Relaxed structures from a DFT study of the reaction H* + H* → H2(g) (recombinative desorption) at the two atoms of one dimer (Si-H and Ge-H) on otherwise Cl-covered Si(001)-2×1

They can include metastable forms and reference structures, such as a clean host or a free molecule. Learned potentials proposed many of the starting structures, and made any amorphous part.

A slab (Cl14GeH34Si111), relaxed in r2SCAN+rVV10 with the first 64 atoms held:
160
Lattice="15.3748 0 0 0 15.3748 0 0 0 25" pbc="T T F"
H 1.922 0.789 6
H 5.766 0.789 6
H 9.609 0.789 6
H 13.453 0.789 6
H 1.922 3.055 6
H 5.766 3.055 6
H 9.609 3.055 6
H 13.453 3.055 6
H 1.922 4.633 6
H 5.766 4.633 6
H 9.609 4.633 6
H 13.453 4.633 6
H 1.922 6.899 6
H 5.766 6.899 6
H 9.609 6.899 6
H 13.453 6.899 6
H 1.922 8.476 6
H 5.766 8.476 6
H 9.609 8.476 6
H 13.453 8.476 6
H 1.922 10.742 6
H 5.766 10.742 6
H 9.609 10.742 6
H 13.453 10.742 6
H 1.922 12.32 6
H 5.766 12.32 6
H 9.609 12.32 6
H 13.453 12.32 6
H 1.922 14.586 6
H 5.766 14.586 6
H 9.609 14.586 6
H 13.453 14.586 6
Si 1.922 1.922 6.968
Si 5.766 1.922 6.968
Si 9.609 1.922 6.968
Si 13.453 1.922 6.968
Si 1.922 5.766 6.968
Si 5.766 5.766 6.968
Si 9.609 5.766 6.968
Si 13.453 5.766 6.968
Si 1.922 9.609 6.968
Si 5.766 9.609 6.968
Si 9.609 9.609 6.968
Si 13.453 9.609 6.968
Si 1.922 13.453 6.968
Si 5.766 13.453 6.968
Si 9.609 13.453 6.968
Si 13.453 13.453 6.968
Si 0 1.922 8.327
Si 3.844 1.922 8.327
Si 7.687 1.922 8.327
Si 11.531 1.922 8.327
Si 0 5.766 8.327
Si 3.844 5.766 8.327
Si 7.687 5.766 8.327
Si 11.531 5.766 8.327
Si 0 9.609 8.327
Si 3.844 9.609 8.327
Si 7.687 9.609 8.327
Si 11.531 9.609 8.327
Si 0 13.453 8.327
Si 3.844 13.453 8.327
Si 7.687 13.453 8.327
Si 11.531 13.453 8.327
Si 3.875 0 9.684
Si 7.658 0 9.685
Si 11.56 0 9.685
Si 15.344 0 9.684
Si 3.876 3.844 9.684
Si 7.657 3.842 9.683
Si 11.561 3.843 9.684
Si 15.343 3.844 9.684
Si 3.875 7.687 9.684
Si 7.658 7.687 9.684
Si 11.562 7.687 9.683
Si 15.343 7.688 9.684
Si 3.876 11.531 9.685
Si 7.657 11.532 9.683
Si 11.561 11.532 9.684
Si 15.343 11.531 9.684
Si 1.922 0 10.963
Si 9.609 0 10.97
Si 1.922 3.843 10.963
Si 9.608 3.842 10.963
Si 1.922 7.687 10.962
Si 9.611 7.687 10.963
Si 1.922 11.532 10.963
Si 9.608 11.533 10.963
Si 5.767 0 11.12
Si 13.452 0 11.119
Si 5.768 3.845 11.12
Si 13.451 3.844 11.12
Si 5.767 7.687 11.118
Si 13.452 7.687 11.119
Si 5.768 11.53 11.12
Si 13.451 11.53 11.12
Si 1.922 1.922 12.285
Si 9.609 1.924 12.292
Si 1.922 5.766 12.284
Si 9.61 5.762 12.28
Si 1.922 9.609 12.283
Si 9.61 9.612 12.281
Si 1.922 13.453 12.286
Si 9.609 13.451 12.292
Si 5.767 1.922 12.517
Si 13.452 1.922 12.517
Si 5.773 5.767 12.517
Si 13.447 5.767 12.518
Si 5.773 9.607 12.517
Si 13.448 9.608 12.518
Si 5.767 13.453 12.517
Si 13.452 13.453 12.517
Si 0.093 1.921 13.766
Si 3.751 1.921 13.766
Si 7.778 1.923 13.774
Si 11.44 1.919 13.773
Si 0.092 5.765 13.763
Si 3.753 5.765 13.763
Si 7.79 5.778 13.767
Si 11.429 5.761 13.763
Si 0.092 9.609 13.763
Si 3.753 9.61 13.763
Si 7.79 9.596 13.768
Si 11.429 9.614 13.763
Si 0.093 13.453 13.766
Si 3.751 13.453 13.766
Si 7.778 13.451 13.774
Si 11.44 13.456 13.773
Si 0.713 0 14.98
Si 3.132 0 14.98
Si 8.399 0 14.985
Si 10.818 0 14.984
Si 0.713 3.844 14.977
Si 3.131 3.844 14.977
Si 10.82 3.845 14.974
Si 8.4 3.853 14.975
Si 0.711 7.687 14.976
Si 3.134 7.687 14.976
Si 8.371 7.687 15.019
Ge 10.818 7.687 15.05
Si 0.713 11.53 14.977
Si 3.132 11.53 14.977
Si 8.401 11.522 14.975
Si 10.82 11.531 14.974
H 7.808 7.687 16.397
H 11.389 7.687 16.468
Cl 0.009 0 16.915
Cl 3.836 0.001 16.915
Cl 7.698 -0.001 16.921
Cl 11.52 0 16.92
Cl 0.011 3.843 16.914
Cl 3.833 3.844 16.914
Cl 7.701 3.898 16.916
Cl 11.52 3.896 16.914
Cl 3.869 7.688 16.903
Cl 15.351 7.687 16.903
Cl 0.012 11.53 16.914
Cl 3.832 11.531 16.914
Cl 7.701 11.476 16.916
Cl 11.521 11.48 16.914
